Relaxed structures from a DFT study of gaseous YI; name: yttrium monoiodide

They can include metastable forms and fragments. An ion may have rearranged or come apart. Learned potentials proposed many of the starting structures.

The neutral form of YI (1 I and 1 Y atoms, singlet), relaxed in ωB97X-D3(BJ):
2
pbc="F F F"
Y 1.127 -0.313 -0.677
I -1.127 0.313 0.677

The cation of YI (1 I and 1 Y atoms, charge +1, doublet), relaxed in ωB97X-D3(BJ):
2
pbc="F F F"
Y 1.095 -0.317 -0.644
I -1.095 0.317 0.644

The anion of YI (1 I and 1 Y atoms, charge -1, doublet), relaxed in ωB97X-D3(BJ):
2
pbc="F F F"
Y 1.196 -0.355 -0.703
I -1.196 0.355 0.703
